Relaxed surfaces of Nb7S8 (P3m1)

Miller indices refer to the conventional cell with roughly a = 6.7 Å, c = 6.5 Å. A slab's termination, or an adsorbate's site, needn't be the most stable one. Unless it was free, the lattice is the bulk crystal's, which may come from another functional.

A (10-11) slab (21 Nb and 24 S atoms), relaxed in r2SCAN with the first 15 atoms held:
45
Lattice="6.7822 0 0 3.3911 8.6661 0 0 0 26.5814" pbc="T T F"
S 6.782 5.313 11.709
S 3.391 5.545 11.973
S 6.782 0.331 12.442
Nb 5.351 7.25 12.371
Nb 8.214 7.25 12.371
Nb 6.782 2.81 12.496
S 3.391 0.639 12.658
S 1.727 3.592 14.092
S 5.055 3.592 14.092
Nb 6.782 5.57 14.194
Nb 1.421 1.142 14.305
Nb 5.362 1.142 14.305
Nb 3.391 5.404 14.456
S 5.043 7.264 14.873
S 8.521 7.264 14.873
S 6.782 0.801 7.436
S 3.391 1.026 7.363
S 3.391 4.511 7.992
Nb 1.628 2.499 8.227
Nb 5.154 2.499 8.227
S 6.782 4.549 8.228
Nb 3.391 6.928 8.363
S 5.171 7.691 9.808
S 8.394 7.691 9.808
Nb 3.391 1.035 9.866
Nb 6.782 1.048 9.909
Nb 4.867 5.226 9.91
Nb 8.698 5.226 9.91
S 1.77 2.709 10.638
S 5.012 2.709 10.638
S 3.391 1.283 16.066
S 6.782 1.409 16.234
Nb 1.891 3.152 16.738
Nb 4.891 3.152 16.738
S 6.782 4.977 16.708
Nb 6.782 7.474 16.859
S 3.391 5.178 17.016
Nb 6.782 1.502 18.516
Nb 3.391 1.584 18.496
Nb 5.452 5.789 18.548
Nb 8.113 5.789 18.548
S 5.122 8.237 18.697
S 8.442 8.237 18.697
S 1.657 3.222 19.24
S 5.126 3.222 19.24

A (10-11) slab (21 Nb and 24 S atoms), relaxed in r2SCAN with the first 17 atoms held:
45
Lattice="6.7822 0 0 3.3911 8.6661 0 0 0 28" pbc="T T F"
S 6.782 5.313 11.709
S 3.391 5.545 11.973
S 6.782 0.331 12.442
Nb 5.351 7.25 12.371
Nb 8.214 7.25 12.371
Nb 6.782 2.81 12.496
S 3.391 0.639 12.658
S 1.727 3.592 14.092
S 5.055 3.592 14.092
Nb 6.782 5.57 14.194
Nb 1.421 1.142 14.305
Nb 5.362 1.142 14.305
Nb 3.391 5.404 14.456
S 5.043 7.264 14.873
S 8.521 7.264 14.873
S 3.391 1.332 16.027
S 6.782 1.564 16.291
S 6.782 0.826 7.436
S 3.391 4.456 7.955
Nb 1.706 2.468 8.285
Nb 5.076 2.468 8.285
S 6.782 4.526 8.258
Nb 3.391 6.891 8.363
S 5.181 7.688 9.78
S 8.383 7.688 9.78
Nb 3.391 1.041 9.902
Nb 6.782 1.043 9.925
Nb 4.867 5.203 9.901
Nb 8.697 5.203 9.901
S 1.777 2.712 10.669
S 5.005 2.712 10.669
Nb 1.902 3.203 16.754
Nb 4.881 3.203 16.754
S 6.782 5.052 16.827
Nb 6.782 7.524 16.861
S 3.391 5.232 17.052
Nb 3.391 1.589 18.465
S 5.054 8.25 18.487
S 8.51 8.25 18.487
Nb 6.782 1.529 18.562
Nb 5.409 5.816 18.696
Nb 8.155 5.816 18.696
S 1.711 3.207 19.256
S 5.071 3.207 19.256
S 6.782 6.003 20.596

A (10-10) slab (14 Nb and 16 S atoms), relaxed in r2SCAN with the first 11 atoms held:
30
Lattice="6.372 0 0 0 6.7822 0 0 0 25.5595" pbc="T T F"
Nb 3.156 1.421 11.122
Nb 3.156 5.362 11.122
Nb 6.336 1.96 11.433
Nb 6.336 4.822 11.433
S 4.813 0 12.296
S 4.463 3.391 12.259
S 1.67 1.652 13.264
S 1.67 5.13 13.264
Nb 6.336 3.391 13.912
Nb 0.02 0 14.217
Nb 3.156 3.391 14.535
S 0.8 1.568 7.546
S 0.8 5.214 7.546
Nb 2.52 0 8.556
S 4.124 1.79 8.778
Nb 6.056 3.391 8.824
S 4.124 4.992 8.778
Nb 5.801 0 8.931
S 1.634 3.391 10.268
S 1.25 0 10.533
S 4.756 1.649 15.111
S 4.756 5.133 15.111
S 1.796 0 16.115
S 1.357 3.391 16.197
Nb 6.337 1.388 16.92
Nb 6.337 5.394 16.92
Nb 3.225 1.978 16.966
Nb 3.225 4.804 16.966
S 4.671 0 18.099
S 4.91 3.391 18.139

A (11-21) slab (28 Nb and 32 S atoms), relaxed in r2SCAN with the first 23 atoms held:
60
Lattice="9.3059 0 0 1.8916 9.1116 0 0 0 27.3178" pbc="T T F"
Nb 1.867 5.502 11.402
Nb 0.725 0.999 11.638
Nb 5.382 0.79 11.868
S 4.948 9.074 12.252
S 5.507 3.251 12.398
S 8.871 4.742 12.416
S 1.768 7.781 12.475
Nb 7.96 2.486 12.892
Nb 3.296 2.288 13.132
Nb 8.74 7.112 13.158
Nb 4.053 6.879 13.377
S 2.78 4.786 13.758
S 6.774 0.399 13.933
S 0.824 1.909 13.941
S 6.446 6.484 13.885
Nb 6.23 9.053 14.395
Nb 5.088 4.549 14.631
Nb 9.745 4.34 14.862
S 7.419 3.513 15.245
S 9.87 6.802 15.391
S 3.928 8.292 15.41
S 4.239 2.22 15.468
Nb 3.017 6.037 15.885
Nb 6.281 8.983 7.604
S 5.167 6.767 7.789
S 8.629 8.424 7.879
S 3.884 2.186 7.956
Nb 7.404 6.459 8.813
Nb 2.89 6.353 9.059
Nb 5.893 1.522 9.159
S 6.769 3.96 9.178
S 9.896 5.493 9.204
S 2.928 8.771 9.396
Nb 5.492 8.072 9.917
Nb 10.025 7.816 10.216
Nb 4.288 3.452 10.319
Nb 8.923 3.39 10.434
S 7.735 1.226 10.81
S 2.018 2.866 10.774
S 4.315 5.851 10.955
S 7.587 7.395 10.986
Nb 7.652 5.858 16.159
Nb 6.537 1.35 16.387
Nb 1.92 1.431 16.44
S 8.888 0.947 16.831
S 7.236 8.358 16.762
S 1.771 3.91 16.903
S 5.128 5.431 16.888
Nb 8.671 3.494 17.389
Nb 9.538 8.073 17.658
Nb 4.852 7.969 17.769
S 2.634 7.055 18.314
S 8.794 5.728 18.413
S 6.452 2.707 18.537
S 3.081 1.215 18.607
Nb 6.536 5.169 18.714
Nb 0.836 0.327 18.788
Nb 5.625 0.378 18.877
S 6.234 7.387 19.789
S 9.714 9.059 19.892
